Relaxed structures from a DFT study of the gas-phase protolysis WO2Cl2 + CH3OH → WO2(CH3O)Cl + HCl

They can include metastable forms and fragments. Learned potentials proposed many of the starting structures.

A free molecule (1 C, 1 Cl, 3 H, 3 O and 1 W atoms, singlet), relaxed in ωB97X-D3(BJ):
9
pbc="F F F"
W 0.215 1.173 0.836
C -0.181 -1.238 -0.999
H 0.211 -1.854 -0.175
H -1.179 -1.599 -1.29
H 0.496 -1.299 -1.864
O -0.293 0.121 -0.597
Cl -1.594 2.105 1.847
O 1.27 2.389 0.296
O 1.053 0.202 1.947
